Relaxed crystal structures

CaFe6P4 (Amm2), relaxed in r2SCAN:
{"group": "Amm2", "cell": {"a": 3.505, "b": 6.648, "c": 11.893}, "sites": [["Ca", "2a", 0, 0, 0], ["Fe", "2a", 0, 0, 0.4581], ["Fe", "2b", 0.5, 0, 0.7959], ["Fe", "4d", 0, 0.2007, 0.2728], ["Fe", "4e", 0.5, 0.1929, 0.6029], ["P", "2a", 0, 0, 0.6575], ["P", "2b", 0.5, 0, 0.1817], ["P", "4e", 0.5, 0.2143, 0.4158]]}

Ca6CoP4 (P63mc), relaxed in r2SCAN:
{"group": "P6_3mc", "cell": {"a": 9.235, "c": 6.898}, "sites": [["Co", "2b", "1/3", "2/3", 0.25], ["P", "2b", "1/3", "2/3", 0.586], ["P", "6c", 0.1936, 0.8064, 0.1359], ["Ca", "6c", 0.1317, 0.8683, 0.5307], ["Ca", "6c", 0.5309, 0.4691, 0.3668]]}

Ca6NiP4 (P63mc), relaxed in r2SCAN:
{"group": "P6_3mc", "cell": {"a": 9.08, "c": 7.008}, "sites": [["Ni", "2b", "1/3", "2/3", 0.25], ["P", "2b", "1/3", "2/3", 0.5791], ["P", "6c", 0.1922, 0.8078, 0.1346], ["Ca", "6c", 0.1406, 0.8594, 0.5253], ["Ca", "6c", 0.5288, 0.4712, 0.3599]]}

CoZn6P4 (P-43m), relaxed in r2SCAN:
{"group": "P-43m", "cell": {"a": 5.663}, "sites": [["Co", "1a", 0, 0, 0], ["Zn", "3d", 0.5, 0, 0], ["Zn", "3c", 0, 0.5, 0.5], ["P", "4e", 0.2477, 0.2477, 0.2477]]}
